Relaxed crystal structures

HfN (Fm-3m), relaxed in PBE:
{"group": "Fm-3m", "cell": {"a": 4.547}, "sites": [["Hf", "4a", 0, 0, 0], ["N", "4b", 0.5, 0.5, 0.5]]}

HfTaC2 (R-3m), relaxed in PBE:
{"group": "R-3m", "cell": {"a": 3.217, "c": 15.823}, "sites": [["Hf", "3a", 0, 0, 0], ["Ta", "3b", 0, 0, 0.5], ["C", "6c", 0, 0, 0.2468]]}

HfWC2 (R-3m), relaxed in PBE:
{"group": "R-3m", "cell": {"a": 3.175, "c": 15.615}, "sites": [["Hf", "3a", 0, 0, 0], ["W", "3b", 0, 0, 0.5], ["C", "6c", 0, 0, 0.2456]]}

HfWC2 (P63/mmc), relaxed in PBE:
{"group": "P6_3/mmc", "cell": {"a": 3.132, "c": 10.633}, "sites": [["Hf", "2a", 0, 0, 0], ["W", "2d", "2/3", "1/3", 0.25], ["C", "4f", "1/3", "2/3", 0.1304]]}

HfReC2 (P63/mmc), relaxed in PBE:
{"group": "P6_3/mmc", "cell": {"a": 3.155, "c": 10.355}, "sites": [["Hf", "2a", 0, 0, 0], ["Re", "2d", "2/3", "1/3", 0.25], ["C", "4f", "1/3", "2/3", 0.1324]]}

HfTaN2 (P63/mmc), relaxed in PBE:
{"group": "P6_3/mmc", "cell": {"a": 3.071, "c": 10.976}, "sites": [["Hf", "2a", 0, 0, 0], ["Ta", "2d", "2/3", "1/3", 0.25], ["N", "4f", "1/3", "2/3", 0.1284]]}

Hf2W2C3N (P63/mmc), relaxed in PBE:
{"group": "P6_3/mmc", "cell": {"a": 3.101, "c": 21.587}, "sites": [["N", "2a", 0, 0, 0], ["Hf", "4f", "1/3", "2/3", 0.0643], ["C", "4f", "2/3", "1/3", 0.1274], ["W", "4e", 0, 0, 0.1851], ["C", "2d", "2/3", "1/3", 0.25]]}

Hf3N4 (I-43d), relaxed in PBE:
{"group": "I-43d", "cell": {"a": 6.736}, "sites": [["Hf", "12a", 0.375, 0, 0.25], ["N", "16c", 0.0662, 0.0662, 0.0662]]}

HfReBN (Cmcm), relaxed in PBE:
{"group": "Cmcm", "cell": {"a": 3.208, "b": 17.484, "c": 3.12}, "sites": [["Re", "4c", 0, 0.0668, 0.25], ["Hf", "4c", 0, 0.3199, 0.25], ["B", "4c", 0, 0.4705, 0.25], ["N", "4c", 0, 0.1903, 0.25]]}
